Relaxed crystal structures

Al4As2Se3 (Imm2), relaxed in r2SCAN:
{"group": "Imm2", "cell": {"a": 3.934, "b": 19.683, "c": 5.656}, "sites": [["Al", "4d", 0, 0.2, -0.0073], ["Al", "4d", 0, 0.4049, 0], ["As", "4d", 0.5, 0.1972, 0.2478], ["Se", "4d", 0.5, 0.4035, 0.2617], ["Se", "2b", 0.5, 0, 0.2578]]}

La4As2Se3 (Immm), relaxed in r2SCAN:
{"group": "Immm", "cell": {"a": 4.388, "b": 21.968, "c": 6.092}, "sites": [["La", "4g", 0, 0.2008, 0], ["La", "4g", 0, 0.4037, 0], ["As", "4h", 0, 0.1958, 0.5], ["Se", "4h", 0, 0.3905, 0.5], ["Se", "2c", 0.5, 0.5, 0]]}

Ca11As4Se5 (P-1), relaxed in r2SCAN:
{"group": "P-1", "cell": {"a": 7.35, "b": 7.359, "c": 11.202, "alpha": 83.16, "beta": 90.34, "gamma": 81.52}, "sites": [["Ca", "2i", 0.3058, 0.0755, 0.1243], ["Ca", "2i", 0.9827, 0.2661, 0.426], ["Ca", "2i", 0.6116, 0.4132, 0.6822], ["Ca", "2i", 0.2329, 0.6133, 0.9761], ["Ca", "2i", 0.8796, 0.7845, 0.2227], ["Ca", "1f", 0.5, 0, 0.5], ["As", "2i", 0.5498, 0.7241, 0.0927], ["As", "2i", 0.1814, 0.9233, 0.3665], ["Se", "1a", 0, 0, 0], ["Se", "2i", 0.2848, 0.3682, 0.5478], ["Se", "2i", 0.9129, 0.5662, 0.8111]]}

Ba2AsSe (I41/amd), relaxed in r2SCAN:
{"group": "I4_1/amd", "origin": 2, "cell": {"a": 10.304, "c": 11.552}, "sites": [["Ba", "16h", 0, 0.054, 0.7062], ["As", "8e", 0, 0.25, 0.2701], ["Se", "8c", 0, 0, 0]]}

Ba4GeSe2 (I-42d), no spin, relaxed in r2SCAN:
{"group": "I-42d", "cell": {"a": 9.98, "c": 10.132}, "sites": [["Ba", "16e", 0.0633, 0.3151, 0.9469], ["Ge", "4a", 0, 0, 0], ["Se", "8d", 0.382, 0.25, 0.125]]}

Mg11As4Se5 (I-4m2), relaxed in r2SCAN:
{"group": "I-4m2", "cell": {"a": 4.331, "c": 53.431}, "sites": [["Mg", "4f", 0, 0.5, 0.0266], ["Mg", "4f", 0, 0.5, 0.9201], ["Mg", "4f", 0, 0.5, 0.1357], ["Mg", "4f", 0, 0.5, 0.8591], ["Mg", "4f", 0, 0.5, 0.1967], ["Mg", "2d", 0, 0.5, 0.75], ["As", "4e", 0, 0, 0.1097], ["As", "4e", 0, 0, 0.6669], ["Se", "2a", 0, 0, 0], ["Se", "4e", 0, 0, 0.5532], ["Se", "4e", 0, 0, 0.2234]]}

Mg11As4Se5 (I-4m2), relaxed in r2SCANh:
{"group": "I-4m2", "cell": {"a": 4.328, "c": 53.309}, "sites": [["Mg", "4f", 0, 0.5, 0.0266], ["Mg", "4f", 0, 0.5, 0.9202], ["Mg", "4f", 0, 0.5, 0.133], ["Mg", "4f", 0, 0.5, 0.8111], ["Mg", "4f", 0, 0.5, 0.1941], ["Mg", "2d", 0, 0.5, 0.75], ["As", "4e", 0, 0, 0.6629], ["As", "4e", 0, 0, 0.2201], ["Se", "2a", 0, 0, 0], ["Se", "4e", 0, 0, 0.5532], ["Se", "4e", 0, 0, 0.1064]]}

Ba11As4Se5 (C2), relaxed in r2SCAN:
{"group": "I2", "cell": {"a": 9.913, "b": 9.892, "c": 29.703, "beta": 89.19}, "sites": [["Ba", "4c", 0.8493, 0.315, 0.1832], ["Ba", "4c", 0.8186, 0.3256, 0.5197], ["Ba", "4c", 0.6834, 0.6439, 0.8585], ["Ba", "4c", 0.6826, 0.6879, 0.1918], ["Ba", "4c", 0.6777, 0.6922, 0.5331], ["Ba", "4c", 0.0724, 0.9401, 0.8966], ["Ba", "4c", 0.0612, 0.9326, 0.2262], ["Ba", "4c", 0.0747, 0.923, 0.5603], ["Ba", "4c", 0.4315, 0.0617, 0.8963], ["Ba", "4c", 0.43, 0.0699, 0.2225], ["Ba", "4c", 0.4314, 0.071, 0.5623], ["As", "4c", 0.7491, 0.0065, 0.2091], ["As", "4c", 0.1388, 0.2529, 0.9229], ["As", "4c", 0.1248, 0.2412, 0.5856], ["As", "2a", 0, 0.8697, 0], ["As", "2b", 0, 0.6268, 0.5], ["Se", "4c", 0.7493, -0.0242, 0.8723], ["Se", "4c", 0.7528, 0.0106, 0.5385], ["Se", "4c", 0.1303, 0.2451, 0.2546], ["Se", "4c", -0.0126, 0.8705, 0.3312], ["Se", "4c", -0.0006, 0.6382, 0.1698]]}

Ba11As4Se5 (Cc), relaxed in r2SCAN:
{"group": "Cc", "cell": {"a": 24.128, "b": 14.077, "c": 8.562, "beta": 90.21}, "sites": [["Ba", "4a", 0, 0.001, 0.128], ["Ba", "4a", 0.3418, 0.0214, 0.4718], ["Ba", "4a", 0.6685, -0.0028, 0.7891], ["Ba", "4a", 0.268, 0.683, 0.9453], ["Ba", "4a", 0.6066, 0.6776, 0.2828], ["Ba", "4a", 0.1883, 0.0636, 0.6141], ["Ba", "4a", 0.5171, 0.0825, 0.9024], ["Ba", "4a", 0.8545, 0.0719, 0.2647], ["Ba", "4a", 0.8647, 0.2478, 0.603], ["Ba", "4a", 0.2025, 0.2463, 0.942], ["Ba", "4a", 0.5307, 0.2458, 0.2992], ["As", "4a", 0.2529, 0.8754, 0.7414], ["As", "4a", 0.6399, 0.1865, 0.0713], ["As", "4a", 0.1004, 0.9364, 0.4082], ["As", "4a", 0.7718, 0.9351, 0.0645], ["Se", "4a", 0.9142, 0.8813, 0.3945], ["Se", "4a", 0.5863, 0.8802, 0.0663], ["Se", "4a", 0.9775, 0.1831, 0.4109], ["Se", "4a", 0.312, 0.1842, 0.7462], ["Se", "4a", 0.4396, 0.931, 0.7112]]}

Ba11As4Se5 (P1), relaxed in r2SCAN:
{"group": "P1", "cell": {"a": 13.928, "b": 13.951, "c": 8.596, "alpha": 89.91, "beta": 89.83, "gamma": 119.68}, "sites": [["Ba", "1a", 0.3333, 0.6667, 0.4583], ["Ba", "1a", 0.679, 0.3185, 0.7788], ["Ba", "1a", 0.0248, -0.011, 0.6412], ["Ba", "1a", 0.3551, 0.6579, 0.9536], ["Ba", "1a", 0.6831, 0.3237, 0.2726], ["Ba", "1a", 0.4778, 0.4042, 0.9499], ["Ba", "1a", 0.8277, 0.0661, 0.261], ["Ba", "1a", 0.6343, 0.8713, 0.6002], ["Ba", "1a", 0.9786, 0.5509, 0.9069], ["Ba", "1a", 0.2839, 0.1814, 0.2557], ["Ba", "1a", 0.2956, 0.3785, 0.5954], ["Ba", "1a", 0.6153, 0.0403, 0.9493], ["Ba", "1a", 0.9599, 0.726, 0.2752], ["Ba", "1a", 0.6383, 0.7308, 0.1109], ["Ba", "1a", 0.9672, 0.4003, 0.4293], ["Ba", "1a", 0.3093, 0.0627, 0.7662], ["Ba", "1a", 0.2815, 0.8764, 0.1035], ["Ba", "1a", 0.6023, 0.5307, 0.4369], ["Ba", "1a", 0.9416, 0.2022, 0.7721], ["Ba", "1a", 0.1384, 0.3662, 0.0977], ["Ba", "1a", 0.4816, 0.0431, 0.4363], ["Ba", "1a", 0.804, 0.7033, 0.7785], ["As", "1a", 0.5207, 0.6197, 0.7368], ["As", "1a", 0.8618, 0.2863, 0.0662], ["As", "1a", 0.5155, 0.8625, 0.2345], ["As", "1a", 0.7371, 0.5425, 0.0709], ["As", "1a", 0.4702, 0.2763, 0.5573], ["As", "1a", 0.4713, 0.1527, 0.0629], ["As", "1a", 0.3853, 0.4941, 0.2348], ["As", "1a", 0.7373, 0.1613, 0.5578], ["Se", "1a", 0.192, 0.9446, 0.4173], ["Se", "1a", 0.1866, 0.2009, 0.8879], ["Se", "1a", 0.8429, 0.5305, 0.5587], ["Se", "1a", 0.0664, 0.2065, 0.4183], ["Se", "1a", 0.4031, 0.8722, 0.7404], ["Se", "1a", 0.8086, 0.946, 0.8931], ["Se", "1a", 0.1388, 0.6119, 0.2052], ["Se", "1a", 0.8124, 0.8252, 0.4211], ["Se", "1a", 0.1422, 0.4796, 0.7307], ["Se", "1a", 0.0617, 0.8267, 0.9065]]}

Ba11As4Se5 (Cc), relaxed in r2SCAN:
{"group": "Cc", "cell": {"a": 24.494, "b": 13.967, "c": 8.531, "beta": 89.13}, "sites": [["Ba", "4a", 0, -0.0059, 0.128], ["Ba", "4a", 0.3344, -0.0288, 0.4814], ["Ba", "4a", 0.6615, 0.0011, 0.7888], ["Ba", "4a", 0.9361, 0.6818, 0.5927], ["Ba", "4a", 0.2784, 0.6871, 0.9104], ["Ba", "4a", 0.6048, 0.6823, 0.2631], ["Ba", "4a", 0.1853, 0.0727, 0.5956], ["Ba", "4a", 0.5218, 0.0738, 0.9425], ["Ba", "4a", 0.8562, 0.0936, 0.308], ["Ba", "4a", 0.2043, 0.2513, 0.9254], ["Ba", "4a", 0.5402, 0.2479, 0.2731], ["As", "4a", 0.5787, 0.8782, 0.0659], ["As", "4a", 0.6454, 0.1889, 0.0607], ["As", "4a", 0.1004, 0.9358, 0.3991], ["As", "4a", 0.3092, 0.1834, 0.7104], ["Se", "4a", 0.9141, 0.8872, 0.4201], ["Se", "4a", 0.2426, 0.8805, 0.731], ["Se", "4a", 0.9786, 0.1871, 0.3928], ["Se", "4a", 0.7665, 0.9507, 0.0712], ["Se", "4a", 0.435, 0.9455, 0.7469]]}

Mg11As4Se5 (R-3m), relaxed in r2SCAN:
{"group": "R-3m", "cell": {"a": 4.08, "c": 87.433}, "sites": [["Mg", "6c", 0, 0, 0.6842], ["Mg", "6c", 0, 0, 0.0527], ["Mg", "6c", 0, 0, 0.4213], ["Mg", "6c", 0, 0, 0.7831], ["Mg", "6c", 0, 0, 0.1381], ["Mg", "3b", 0, 0, 0.5], ["As", "6c", 0, 0, 0.106], ["As", "6c", 0, 0, 0.8152], ["Se", "3a", 0, 0, 0], ["Se", "6c", 0, 0, 0.3685], ["Se", "6c", 0, 0, 0.7369]]}

Mg11As4Se5 (C2/m), relaxed in r2SCAN:
{"group": "C2/m", "cell": {"a": 54.103, "b": 4.307, "c": 8.628, "beta": 94.57}, "sites": [["Mg", "4i", 0.5304, 0, 0.037], ["Mg", "4i", 0.5304, 0, 0.4934], ["Mg", "4i", 0.0248, 0, 0.7624], ["Mg", "4i", 0.0847, 0, 0.7923], ["Mg", "4i", 0.0865, 0, 0.2933], ["Mg", "4i", 0.6387, 0, 0.068], ["Mg", "4i", 0.6387, 0, 0.5708], ["Mg", "4i", 0.1918, 0, 0.3459], ["Mg", "4i", 0.192, 0, 0.846], ["Mg", "4i", 0.7476, 0, 0.1239], ["Mg", "4i", 0.7476, 0, 0.6237], ["As", "2a", 0, 0, 0], ["As", "2c", 0, 0, 0.5], ["As", "4i", 0.5545, 0, 0.7772], ["As", "4i", 0.2215, 0, 0.111], ["As", "4i", 0.2215, 0, 0.6105], ["Se", "4i", 0.5602, 0, 0.2801], ["Se", "4i", 0.1121, 0, 0.0533], ["Se", "4i", 0.1121, 0, 0.5588], ["Se", "4i", 0.6651, 0, 0.3325], ["Se", "4i", 0.6655, 0, 0.8328]]}
